Relaxed crystal structures

ZnGa2SiAs4 (I-4), relaxed in r2SCAN:
{"group": "I-4", "cell": {"a": 5.61, "c": 11.23}, "sites": [["Ga", "2a", 0, 0, 0], ["Si", "2b", 0, 0, 0.5], ["Ga", "2c", 0, 0.5, 0.25], ["Zn", "2d", 0, 0.5, 0.75], ["As", "8g", 0.2413, 0.2432, 0.6242]]}
